Relaxed structures from a DFT study of an O vacancy near the interface of monoclinic HfO2(001) on amorphous SiO2

They can include metastable forms and reference structures, such as a clean host or a free molecule. Learned potentials proposed many of the starting structures, and made any amorphous part.

A periodic cell (Hf100O355Si78, charge -2), relaxed in HSE06:
533
Lattice="11.5873 11.5557 0 -11.3424 11.5557 0 0 0 26.6217" pbc="T T T"
O -0.954 1.832 0.125
O 0.534 4.086 0.066
O 2.877 8.644 0.098
O -3.523 8.837 0.106
O 7.945 8.839 0.113
O -8.002 11.33 0.102
O 3.46 11.327 0.093
O -0.835 13.39 0.114
O 0.655 15.642 0.061
O 3.004 20.207 0.097
O 1.172 6.74 0.208
O 1.298 18.302 0.21
O -5.177 15.711 0.309
O 6.295 15.713 0.315
O -1.828 5.302 0.524
O 0.59 9.314 0.513
O -8.558 13.861 0.512
O 2.906 13.858 0.514
O -1.697 16.86 0.53
O 0.717 20.875 0.526
O -3.881 11.821 0.615
O 7.587 11.817 0.63
Hf -5.771 11.413 0.693
Hf 5.695 11.414 0.699
O -6.015 7.027 0.763
O 5.446 7.024 0.78
Hf 3.537 6.784 0.98
Hf -1.464 9.018 0.982
Hf 3.665 18.347 0.97
Hf -1.34 20.579 0.99
Hf 0.794 2.236 1.244
Hf 0.913 13.793 1.234
Hf -3.696 4.489 1.263
Hf -3.58 16.047 1.255
Hf -2.216 12.349 1.415
Hf 9.252 12.349 1.427
Hf -6.607 14.752 1.397
Hf 4.862 14.757 1.405
Hf 0.133 5.591 1.599
Hf -9.049 10.104 1.57
Hf 2.413 10.104 1.56
Hf 0.258 17.15 1.596
Hf -4.643 7.995 1.685
Hf 6.825 7.994 1.689
O 3.624 4.898 1.765
O -10.123 11.886 1.806
O 1.326 11.877 1.78
O -3.02 14.247 1.812
O 8.447 14.245 1.823
O 3.747 16.461 1.76
O -5.603 9.738 1.889
O 5.862 9.737 1.891
O -0.833 7.356 2.006
O -0.709 18.914 2.007
O -1.332 10.693 2.398
O 10.138 10.695 2.406
O -5.867 13.007 2.352
O 5.6 13.006 2.365
O -3.716 6.171 2.466
O 1.037 15.337 2.548
O -3.594 17.726 2.465
O 0.917 3.781 2.556
O -8.175 8.364 2.566
O 3.294 8.365 2.572
O -2.844 8.669 2.719
O 8.623 8.674 2.725
O -0.514 13.303 2.743
O -0.629 1.746 2.759
O 1.697 6.276 2.811
O -7.599 10.966 2.795
O 3.866 10.969 2.781
O -5.034 15.575 2.825
O 6.433 15.573 2.831
O 1.815 17.836 2.817
O -1.127 5.12 3.236
O -7.801 14.403 3.232
O 3.673 14.413 3.228
O -1.006 16.679 3.233
O 1.255 9.743 3.269
O -3.196 12.116 3.28
O 8.277 12.12 3.293
O 1.381 21.299 3.282
O -5.572 7.584 3.491
O 5.901 7.592 3.501
Hf 2.626 4.618 3.712
Hf -1.965 6.973 3.723
Hf -11.112 11.565 3.686
Hf 0.343 11.561 3.664
Hf -4.193 13.85 3.694
Hf 7.282 13.854 3.707
Hf 2.749 16.179 3.704
Hf -1.84 18.534 3.724
Hf -6.621 9.354 3.76
Hf 4.848 9.36 3.756
Hf 4.1 12.614 4.041
Hf 1.777 7.937 4.141
Hf -2.796 10.302 4.107
Hf 8.681 10.308 4.121
Hf -7.37 12.611 4.054
Hf 1.896 19.494 4.148
Hf -0.589 3.353 4.186
Hf -5.141 5.693 4.188
Hf -0.478 14.912 4.168
Hf -5.017 17.248 4.186
O 2.066 12.346 4.412
O -2.596 3.045 4.513
O 4.33 5.397 4.473
O -4.803 10.031 4.46
O 6.666 10.046 4.456
O -9.39 12.306 4.47
O -2.48 14.592 4.506
O 4.451 16.944 4.475
O -0.23 7.565 4.563
O -0.108 19.124 4.565
O -0.914 10.563 5.043
O -5.478 12.881 5.019
O 5.993 12.881 5.036
O 1.322 3.642 5.117
O -3.238 5.938 5.118
O -7.821 8.258 5.145
O 10.566 10.56 5.054
O 1.437 15.197 5.102
O -3.114 17.494 5.117
O 3.653 8.264 5.157
O 4.391 10.734 5.347
O -0.181 13.028 5.34
O -0.285 1.473 5.364
O 2.076 6.087 5.406
O -2.5 8.392 5.37
O -7.071 10.723 5.36
O -4.726 15.341 5.379
O 6.74 15.338 5.388
O 2.194 17.634 5.407
O -2.382 19.95 5.372
O 1.371 8.98 5.915
O -3.178 11.302 5.917
O 8.301 11.301 5.934
O -7.736 13.607 5.911
O 3.724 13.607 5.9
O -0.958 4.391 5.963
O -5.503 6.593 6.044
O 5.964 6.593 6.049
O -0.839 15.936 5.956
O 1.494 20.53 5.951
Hf -5.175 10.96 6.317
Hf 6.302 10.973 6.303
Hf 1.722 13.298 6.295
Hf 1.614 1.722 6.352
Hf -2.972 4.054 6.363
Hf 3.935 6.365 6.381
Hf -0.606 8.626 6.351
Hf -2.855 15.603 6.356
Hf 4.054 17.913 6.379
Hf -0.49 20.183 6.367
Hf -1.439 11.978 6.724
Hf -6.016 14.314 6.725
Hf 5.447 14.314 6.73
Hf 0.782 5.068 6.806
Hf -3.762 7.352 6.806
Hf -8.346 9.661 6.764
Hf 3.117 9.665 6.75
Hf 10.069 11.96 6.761
Hf 0.903 16.621 6.8
Hf -3.634 18.907 6.798
O 2.147 11.455 7.046
O 4.368 4.543 7.129
O -4.742 9.127 7.108
O 6.72 9.128 7.09
O -2.376 13.787 7.138
O 9.106 13.793 7.132
O 4.494 16.091 7.142
O -0.14 6.862 7.231
O -9.229 11.473 7.151
O -0.024 18.406 7.233
O -0.583 10.282 7.639
O -5.135 12.611 7.626
O 1.678 3.367 7.724
O -7.461 7.958 7.72
O 6.334 12.611 7.657
O 1.772 14.904 7.713
O -0.503 21.798 7.653
O -2.879 5.651 7.77
O 4.01 7.968 7.76
O -2.774 17.2 7.765
O -6.676 10.509 7.945
O 4.795 10.525 7.928
O 0.225 12.84 7.95
O 0.136 1.262 7.973
O 2.458 5.931 8.029
O -2.107 8.189 8.031
O -4.323 15.178 7.982
O 7.147 15.182 7.992
O 2.574 17.465 8.031
O -1.994 19.727 8.034
O 2.008 9.307 8.493
O -2.538 11.621 8.51
O 8.951 11.649 8.528
O -7.037 14.013 8.547
O 4.399 13.985 8.535
O -0.277 4.71 8.623
O -0.196 16.25 8.607
O 2.244 20.911 8.584
O -4.79 7.029 8.661
O 6.679 7.044 8.672
Hf 5.689 8.82 8.94
Hf 1.086 11.11 8.88
Hf -3.475 13.407 8.909
Hf 8.058 13.441 8.909
Hf 3.333 4.224 8.98
Hf -5.83 8.79 8.958
Hf 3.449 15.767 8.986
Hf -1.22 6.5 9.071
Hf -10.151 11.179 9.071
Hf -1.116 18.059 9.069
Hf 9.425 9.844 9.348
Hf -6.765 12.143 9.291
Hf 4.835 12.158 9.292
Hf 0.227 2.861 9.387
Hf -2.124 9.822 9.377
Hf 0.269 14.446 9.384
Hf -4.237 16.759 9.431
Hf -4.367 5.212 9.45
Hf 2.499 7.565 9.454
Hf 2.614 19.107 9.478
O 7.41 9.55 9.713
O 2.834 11.802 9.675
O -1.808 2.469 9.843
O -4.111 9.506 9.753
O -6.245 16.494 9.827
O 0.537 7.119 9.918
O -1.718 13.97 9.87
O 5.221 16.432 9.859
O 0.64 18.633 9.907
O -0.226 10.133 10.192
O -4.82 12.401 10.225
O 6.72 12.412 10.249
O -0.066 21.707 10.204
O 2.057 3.235 10.346
O -7.027 7.637 10.275
O 2.138 14.726 10.307
O -2.494 5.382 10.397
O 4.434 7.773 10.379
O -2.378 16.923 10.393
O -6.406 10.213 10.527
O 5.157 10.25 10.504
O 0.588 12.541 10.543
O -4.019 14.847 10.512
O 7.477 14.851 10.532
O 0.445 1.065 10.583
O 2.841 5.648 10.624
O 2.939 17.142 10.627
O -1.763 7.908 10.721
O -1.653 19.459 10.72
O 2.113 8.867 11.089
O -2.518 10.936 11.128
O 8.997 10.947 11.136
O -7.075 13.129 11.053
O 4.448 13.177 11.07
O 2.194 20.307 11.136
O -0.097 15.423 11.249
O -0.195 3.89 11.255
O -4.746 6.136 11.492
Hf -9.018 12.739 11.543
Hf 2.444 12.774 11.524
O -4.617 17.69 11.493
Hf -2.211 3.618 11.574
Hf 4.718 5.948 11.607
Hf -4.455 10.422 11.636
Hf 7.091 10.465 11.587
Hf -2.148 15.16 11.582
Hf 4.819 17.564 11.59
Hf 0.114 8.267 11.702
Hf 0.232 19.765 11.706
Hf -0.737 11.538 11.812
Hf 10.813 11.477 11.831
Hf -5.254 13.735 11.78
Hf 6.268 13.77 11.793
Hf 3.858 9.494 11.881
Hf -7.828 9.836 11.919
Hf 1.572 4.604 12.03
Hf 1.67 16.149 12.047
Hf -3.045 7.019 12.379
O -3.86 8.762 12.407
O 7.535 8.761 12.366
O 3.032 11.162 12.368
O -6.351 15.472 12.387
Hf -2.932 18.584 12.375
O 5.154 15.406 12.487
O 1.466 6.921 12.575
O 1.539 18.358 12.581
O -0.45 9.853 12.706
O -0.328 21.329 12.73
O -4.136 12.218 12.787
O -1.721 13.203 12.78
O 9.787 13.187 12.788
O 2.677 14.454 12.849
O 2.538 2.955 12.879
O -7.538 7.815 12.857
O 7.339 12.227 12.87
O 4.013 7.758 12.994
O -8.076 11.535 13.001
O -3.752 14.612 13.011
O 7.766 14.62 13.036
O -2.098 4.941 13.075
O -5.99 10.459 13.067
O 5.468 10.51 13.074
O 0.796 12.208 13.142
O -2.02 16.469 13.093
O 3.307 5.442 13.24
O -0.981 7.081 13.179
O -10.625 12.163 13.152
O 3.457 16.996 13.236
O -0.881 18.583 13.171
Si 4.141 14.666 13.528
Si -7.329 14.751 13.507
Si 2.858 18.486 13.515
Si 2.728 6.921 13.574
Si -3.132 13.232 13.601
O 4.907 13.153 13.611
Si 8.398 13.249 13.625
O -6.501 13.307 13.578
O 0.493 4.81 13.661
O 0.568 16.274 13.665
Si -0.871 5.587 13.927
Si -0.774 17.097 13.932
Si -6.632 11.594 14.088
Si 5.157 11.602 14.223
O 1.772 21.352 14.243
O 1.597 9.815 14.261
O -3.4 6.89 14.366
Si 0.811 11.271 14.446
O -3.299 18.485 14.359
Si -10.575 11.265 14.477
O 4.032 15.1 15.037
O -7.377 15.243 15.006
O 2.459 18.945 15.023
O 2.322 7.409 15.066
O -0.681 10.998 15.069
O 3.936 11.036 15.079
O 10.853 10.998 15.089
O -5.393 11.901 15.197
O -3.191 13.168 15.215
O -7.447 10.799 15.281
O 8.333 13.221 15.254
O 6.265 11.792 15.374
O -1.072 5.363 15.526
Si 1.609 8.79 15.526
O 8.942 9.118 15.54
O -0.954 16.919 15.539
Si 1.719 20.3 15.498
O -2.507 9.076 15.564
O -9.739 11.929 15.71
O 1.634 11.957 15.69
Si -3.255 7.633 15.764
Si -3.136 19.224 15.758
O 0.151 20.105 15.819
O 0.065 8.617 15.944
Si -1.117 9.742 16.002
Si -0.974 21.275 15.968
Si -4.566 12.896 16.101
Si 7.021 12.931 16.208
Si 2.888 11.115 16.283
O -4.711 7.832 16.414
O 6.756 7.868 16.424
Si -8.565 11.008 16.379
O -5.338 14.309 16.417
O 6.125 14.281 16.422
Si -6.731 15.132 16.46
Si 4.734 15.127 16.472
O -9.163 9.524 16.738
O 2.437 9.595 16.675
O 4.909 16.691 16.81
O 4.78 5.117 16.904
O -2.461 6.859 16.981
O -2.33 18.453 16.968
Si -1.236 5.818 17.059
Si -1.112 17.403 17.064
O -7.85 14.411 17.371
O -1.224 10.272 17.508
O 3.647 14.501 17.48
O -1.052 21.75 17.497
O 0.124 6.531 17.569
O -6.92 7.683 17.649
O 3.506 11.861 17.564
O -4.22 12.269 17.561
O 0.242 18.127 17.579
O 4.558 7.696 17.669
O -8.029 11.765 17.695
O 7.336 12.324 17.675
Si -5.411 8.287 17.773
Si 6.061 8.316 17.789
O -5.201 9.867 17.887
O 6.278 9.905 17.881
Si 4.293 17.685 17.931
Si 4.175 6.146 17.986
O 2.711 17.528 18.098
O -1.476 4.647 18.202
O 2.592 5.997 18.153
O -1.35 16.238 18.213
Si -8.309 13.223 18.341
Si 3.186 13.239 18.352
Si -4.479 11.091 18.646
O 1.463 1.77 18.68
Si 7.034 11.08 18.693
O 1.615 13.278 18.688
Si 1.159 6.347 18.781
Si 1.303 17.913 18.765
Si 10.077 10.542 19.04
Si -1.435 10.592 19.056
O -4.839 7.66 19.172
O 6.635 7.71 19.195
O -3.034 10.729 19.318
O 8.476 10.659 19.319
O 5.03 17.218 19.29
O 4.907 5.721 19.36
O -0.619 11.935 19.411
O 10.861 11.908 19.375
O 1.248 7.699 19.641
O 1.446 19.25 19.642
Si -0.792 4.353 19.671
O 0.621 5.144 19.717
O 4.095 13.282 19.67
O -7.401 13.351 19.661
Si -0.654 15.931 19.674
O 0.758 16.723 19.713
Si 0.352 1.462 19.815
O -5.537 11.452 19.813
Si 0.49 13.022 19.828
O 5.983 11.415 19.871
O -0.513 2.804 19.992
O -0.77 9.411 19.956
O -0.344 14.385 19.983
O -0.596 20.935 19.953
Si -5.363 6.42 20.056
Si 6.123 6.471 20.094
O -4.133 5.426 20.317
O -3.985 17.031 20.33
O -9.64 10.105 20.446
O 1.787 10.104 20.442
Si 0.675 8.915 20.502
Si 0.854 20.458 20.504
Si -6.55 12.393 20.634
Si 4.934 12.342 20.668
O -1.708 4.858 20.908
O -1.57 16.416 20.919
O -10.194 12.537 21.164
O 1.289 12.541 21.177
Si -3.17 5.005 21.541
O -6.011 6.831 21.493
O 5.495 6.875 21.543
O 3.787 11.526 21.51
O -7.681 11.58 21.505
O -5.544 13.314 21.484
O 5.912 13.279 21.531
Si -9.277 11.24 21.556
Si 2.181 11.222 21.559
Si -3.032 16.577 21.551
O -6.123 15.793 22.004
O 5.334 15.762 22.009
O 0.525 8.477 22.059
O 7.852 15.141 22.144
O -3.61 15.157 22.139
O 0.69 20.027 22.061
Si -5.116 14.577 22.365
Si 6.35 14.559 22.384
Si 5.039 5.735 22.6
Si 5.147 17.269 22.581
O -3.193 6.19 22.669
O -3.053 17.748 22.693
O -9.743 10.617 23.001
O 1.715 10.601 23.003
O 3.545 5.862 23.133
O 3.657 17.397 23.123
Si 0.744 9.333 23.411
Si 0.88 20.899 23.408
O -5.468 5.853 23.864
O -5.297 14.027 23.886
O 6.183 14.034 23.913
O -5.335 17.401 23.888
O -0.558 21.382 23.939
Si -4.07 6.616 23.982
O -0.685 9.822 23.955
Si -3.941 18.172 24
O -4.34 8.179 24.247
O 7.125 8.179 24.257
O -1.207 12.259 24.341
O 10.259 12.26 24.348
O -0.215 2.978 24.436
O 1.711 4.677 24.368
O -0.105 14.539 24.428
O 1.833 16.222 24.369
O -3.18 10.415 24.497
O 8.291 10.412 24.499
Si 3.217 5.181 24.576
O 1.34 8.417 24.599
O -7.816 12.989 24.592
O 3.659 12.993 24.596
Si 3.337 16.734 24.576
O 1.466 19.989 24.605
O -0.747 5.494 24.763
Si -1.656 10.769 24.809
Si 9.817 10.765 24.808
O -0.623 17.058 24.765
Si -6.539 13.988 24.898
Si 4.932 13.992 24.914
O -7.2 15.448 24.919
O 4.268 15.451 24.933
Si 0.339 4.355 25.08
Si 0.457 15.912 25.077
Si -0.36 1.606 25.228
Si -0.241 13.165 25.218
O -3.305 6.034 25.285
Si -4.187 9.418 25.299
Si 7.283 9.421 25.305
O -3.18 17.594 25.308
O 3.444 6.21 25.738
O -5.514 10.204 25.717
O 5.956 10.21 25.722
O -10.205 12.615 25.684
O 1.26 12.626 25.669
O 3.562 17.774 25.726
Si -1.773 6.215 25.777
Si -1.644 17.777 25.786
O -1.318 7.721 26.008
Si -8.571 12.652 25.991
Si 2.893 12.653 25.988
O -1.19 19.284 26.012
Si 1.381 8.22 26.199
Si 1.505 19.784 26.203
O -1.49 10.762 26.422
O 9.983 10.758 26.421
O -6.13 13.391 26.365
O 5.337 13.393 26.38
